Relaxed surfaces of CeRhZn2 (Cmcm)

Miller indices refer to the conventional cell with roughly a = 3.9 Å, b = 9.1 Å, c = 8.0 Å. A slab's termination, or an adsorbate's site, needn't be the most stable one. Unless it was free, the lattice is the bulk crystal's, which may come from another functional.

A (100) slab (12 Ce, 12 Rh and 24 Zn atoms), relaxed in r2SCAN:
48
Lattice="8.0736 0 0 0 9.2387 0 0 0 25.4967" pbc="T T F"
Ce 6.055 0.522 7.766
Rh 2.018 1.739 7.837
Rh 6.055 7.499 7.837
Ce 2.018 8.717 7.767
Zn 4.214 3.283 7.902
Zn 7.896 3.283 7.902
Zn 0.178 5.956 7.902
Zn 3.859 5.956 7.902
Rh 6.055 2.704 9.659
Rh 2.018 6.535 9.66
Zn 0.291 1.35 9.786
Zn 3.746 1.35 9.786
Ce 2.018 4.07 9.795
Ce 6.055 5.169 9.795
Zn 4.327 7.889 9.785
Zn 7.784 7.889 9.785
Rh 2.018 1.859 11.735
Zn 4.366 3.197 11.727
Zn 7.745 3.197 11.727
Zn 0.328 6.042 11.727
Zn 3.709 6.042 11.727
Rh 6.055 7.38 11.734
Ce 6.055 0.553 11.785
Ce 2.018 8.686 11.786
Ce 2.018 4.067 13.71
Ce 6.055 5.172 13.711
Zn 0.328 1.422 13.77
Zn 3.709 1.422 13.77
Rh 6.055 2.761 13.763
Rh 2.018 6.478 13.762
Zn 4.366 7.817 13.77
Zn 7.745 7.817 13.77
Ce 6.055 0.55 15.702
Zn 4.327 3.27 15.712
Zn 7.784 3.27 15.712
Zn 0.291 5.969 15.711
Zn 3.746 5.969 15.711
Ce 2.018 8.689 15.702
Rh 2.018 1.916 15.837
Rh 6.055 7.323 15.838
Zn 0.178 1.337 17.595
Zn 3.859 1.337 17.595
Zn 4.214 7.902 17.595
Zn 7.896 7.902 17.595
Rh 6.055 2.88 17.659
Ce 2.018 4.098 17.73
Ce 6.055 5.141 17.731
Rh 2.018 6.359 17.66

A (111) slab (8 Ce, 8 Rh and 16 Zn atoms), relaxed in r2SCAN:
32
Lattice="5.0271 0 0 1.565 8.8583 0 0 0 28.109" pbc="T T F"
Ce 2.946 4.056 7.99
Zn 5.773 6.214 7.958
Zn 1.213 1.452 8.621
Rh 5.173 3.855 8.781
Rh 1.71 8.07 9.397
Zn 3.883 1.554 9.569
Ce 3.96 7.687 10.023
Zn 1.434 5.606 10.399
Zn 3.956 4.636 11.037
Ce 1.328 2.612 11.403
Zn 6.4 8.772 11.836
Rh 3.601 2.258 12.166
Rh 5.217 6.501 12.528
Zn 2.403 0 13.028
Ce 2.425 6.113 13.384
Zn 4.827 4.127 13.683
Zn 2.428 3.091 14.426
Ce 4.831 1.105 14.726
Zn 4.852 7.218 15.083
Rh 2.038 0.717 15.583
Rh 3.654 4.96 15.943
Zn 2.42 7.305 16.274
Ce 0.899 4.606 16.707
Zn 3.299 2.582 17.073
Zn 0.793 1.612 17.711
Ce 4.86 8.389 18.087
Zn 3.371 5.665 18.54
Rh 2.082 8.007 18.714
Rh 2.081 3.363 19.329
Zn 6.04 5.766 19.488
Ce 4.308 3.162 20.12
Zn 1.483 1.004 20.152

A (112) slab (8 Ce, 8 Rh and 16 Zn atoms), relaxed in r2SCAN:
32
Lattice="5.0271 0 0 -1.8972 10.8778 0 0 0 24.9195" pbc="T T F"
Zn 2.788 1.815 7.94
Rh -0.155 10.284 8.09
Zn -0.471 7.728 8.249
Ce -0.544 4.621 8.266
Ce 2.043 9.682 8.39
Zn 2.019 6.515 8.695
Zn 0.383 1.593 8.759
Rh 1.633 3.914 9.106
Rh 3.298 7.975 10.545
Zn -0.52 10.343 10.569
Ce 2.951 2.172 10.903
Zn 2.944 5.372 11
Ce 0.512 7.371 11.29
Zn 0.474 4.245 11.4
Rh 0.168 1.645 11.456
Zn 2.083 10.085 11.698
Zn 2.944 7.891 13.223
Zn 1.423 2.853 13.519
Rh 1.729 5.453 13.463
Ce -0.512 10.605 13.631
Zn 3.979 1.726 13.919
Ce 3.973 4.927 14.016
Zn 0.52 7.633 14.351
Rh 1.729 10.001 14.376
Rh 0.264 3.186 15.813
Zn 4.905 0.586 16.225
Zn 1.514 5.507 16.16
Ce 2.985 8.296 16.531
Ce 2.441 2.48 16.653
Zn 0.471 10.25 16.672
Rh 0.156 7.695 16.83
Zn -0.89 5.286 16.979

A (010) slab (6 Ce, 6 Rh and 12 Zn atoms), relaxed in r2SCAN:
24
Lattice="3.9667 0 0 0 8.0736 0 0 0 28.3084" pbc="T T F"
Ce 0 6.055 7.808
Zn 1.983 0.453 8.678
Zn 1.983 3.583 8.678
Rh 0 2.018 9.169
Rh 1.983 6.055 9.678
Zn 0 4.391 10.45
Zn 0 7.719 10.45
Ce 1.983 2.018 11.237
Ce 1.983 6.055 12.424
Zn 0 0.281 13.235
Zn 0 3.756 13.235
Rh 1.983 2.018 13.612
Rh 0 6.055 14.697
Zn 1.983 4.318 15.073
Zn 1.983 7.792 15.073
Ce 0 2.018 15.885
Ce 0 6.055 17.072
Zn 1.983 0.354 17.859
Zn 1.983 3.682 17.859
Rh 0 2.018 18.632
Rh 1.983 6.055 19.14
Zn 0 4.49 19.631
Zn 0 7.62 19.631
Ce 1.983 2.018 20.5

A (131) slab (10 Ce, 10 Rh and 20 Zn atoms), relaxed in r2SCAN:
40
Lattice="7.5327 0 0 3.1333 8.4321 0 0 0 26.8408" pbc="T T F"
Zn 2.06 0.035 8.068
Ce 5.021 1.141 8.48
Rh 9.046 5.375 8.605
Zn 1.969 2.749 8.735
Zn 7.085 3.616 8.754
Ce 3.829 5.432 8.927
Rh 7.483 1.032 8.998
Zn 6.929 6.827 9.505
Zn 9.534 7.45 10.21
Rh 5.551 4.791 10.502
Zn 3.789 2.817 10.947
Ce 1.704 0.448 10.97
Zn 6.373 2.14 11.114
Ce 8.373 4.633 11.28
Rh 4.437 0.266 11.434
Zn 3.738 6.121 12.054
Zn 6.326 6.6 12.449
Rh 2.453 3.975 12.937
Ce 9.188 8.153 13.282
Zn 8.096 2.109 13.358
Zn 3.229 1.416 13.479
Ce 5.271 3.803 13.555
Rh 4.473 7.981 13.9
Zn 8.132 5.356 14.388
Zn 3.187 5.835 14.783
Rh 6.888 3.258 15.404
Ce 6.086 7.323 15.557
Zn 4.952 1.385 15.723
Zn 7.536 0.707 15.891
Ce 2.088 3.076 15.868
Rh 8.907 7.166 16.336
Zn 4.924 4.507 16.628
Zn 7.529 5.129 17.332
Rh 3.841 2.492 17.839
Ce 3.096 6.523 17.911
Zn 1.824 0.774 18.103
Zn 7.373 8.341 18.083
Rh 5.412 6.581 18.233
Ce 6.304 2.383 18.357
Zn 1.732 3.489 18.77

A (130) slab (10 Ce, 10 Rh and 20 Zn atoms), relaxed in r2SCAN:
40
Lattice="7.5327 0 0 0 8.0736 0 0 0 27.2613" pbc="T T F"
Rh 1.446 6.055 8.043
Ce 3.757 6.055 8.362
Zn 7.031 4.381 8.646
Zn 7.031 7.729 8.646
Zn 1.901 0.508 8.835
Zn 1.901 3.529 8.835
Ce 4.811 2.018 9.197
Rh 7.486 2.018 9.681
Rh 5.54 6.055 9.941
Ce 0.853 6.055 10.787
Zn 3.747 4.338 11.062
Zn 3.747 7.772 11.062
Zn 6.348 0.302 11.323
Zn 6.348 3.735 11.323
Ce 1.649 2.018 11.61
Rh 4.477 2.018 12.187
Rh 2.399 6.055 12.612
Ce 5.297 6.055 13.191
Zn 0.568 4.324 13.515
Zn 0.568 7.787 13.515
Zn 3.228 0.286 13.746
Zn 3.228 3.75 13.746
Ce 6.031 2.018 14.07
Rh 1.397 2.018 14.648
Rh 6.851 6.055 15.073
Ce 2.147 6.055 15.651
Zn 4.98 4.338 15.938
Zn 4.98 7.772 15.938
Zn 0.049 0.302 16.198
Zn 0.049 3.735 16.198
Ce 2.942 2.018 16.473
Rh 5.79 2.018 17.32
Rh 3.846 6.055 17.583
Ce 6.517 6.055 18.064
Zn 1.896 4.546 18.426
Zn 1.896 7.565 18.426
Zn 4.298 0.346 18.615
Zn 4.298 3.691 18.615
Ce 0.039 2.018 18.898
Rh 2.349 2.018 19.218

A (110) slab (6 Ce, 6 Rh and 12 Zn atoms, net moment 0.1 μB), relaxed in r2SCAN:
24
Lattice="5.0271 0 0 0 8.0736 0 0 0 26.9604" pbc="T T F"
Ce 2.937 6.055 7.961
Rh 0.119 6.055 8.808
Zn 1.245 0.311 9.403
Zn 1.245 3.726 9.403
Zn 3.912 4.244 10.296
Zn 3.912 7.866 10.296
Rh 0.181 2.018 11.016
Ce 1.336 6.055 11.474
Ce 2.446 2.018 11.801
Rh 3.612 6.055 12.275
Zn 4.834 0.306 12.969
Zn 4.834 3.73 12.969
Zn 2.425 4.341 13.991
Zn 2.425 7.769 13.991
Rh 3.645 2.018 14.691
Ce 4.812 6.055 15.159
Ce 0.892 2.018 15.488
Rh 2.043 6.055 15.94
Zn 3.343 0.204 16.663
Zn 3.343 3.832 16.663
Zn 0.985 4.351 17.56
Zn 0.985 7.76 17.56
Rh 2.112 2.018 18.151
Ce 4.323 2.018 18.996

A (113) slab (10 Ce, 10 Rh and 20 Zn atoms), relaxed in r2SCAN:
40
Lattice="5.0271 0 0 -0.3322 13.5924 0 0 0 25.5873" pbc="T T F"
Ce 2.887 0.932 7.842
Zn 3.897 11.408 8.016
Rh 0.04 0.123 8.47
Zn 3.032 3.994 8.472
Zn 0.437 2.7 8.604
Rh 3.387 6.536 8.768
Ce 0.542 5.866 8.989
Zn 4.486 8.912 9.001
Zn 2.035 8.504 9.904
Ce 1.04 11.544 10.089
Rh 3.319 10.792 10.467
Zn 1.371 1.03 10.647
Rh 1.731 3.628 10.733
Zn 3.598 13.419 10.792
Zn 2.95 5.943 11.182
Ce 3.969 2.908 11.339
Ce 4.479 8.509 12.048
Zn 0.52 5.469 12.255
Rh 1.728 7.861 12.549
Zn 4.491 11.662 12.737
Zn 2.103 10.452 12.851
Rh 0.169 0.661 13.038
Zn 1.376 3.052 13.336
Ce 2.445 0.012 13.54
Ce 2.954 5.613 14.251
Zn 3.973 2.577 14.408
Zn 2.993 8.695 14.796
Rh 0.165 4.892 14.857
Zn 0.526 7.492 14.941
Rh 3.274 11.322 15.12
Ce 0.525 10.571 15.5
Zn 4.889 0.019 15.683
Ce 1.354 2.655 16.603
Zn 2.106 13.201 16.587
Rh 3.535 1.984 16.822
Zn 1.459 5.822 16.984
Zn 3.891 4.527 17.117
Rh 1.857 8.4 17.118
Zn 2.692 10.708 17.572
Ce 4.038 7.591 17.745
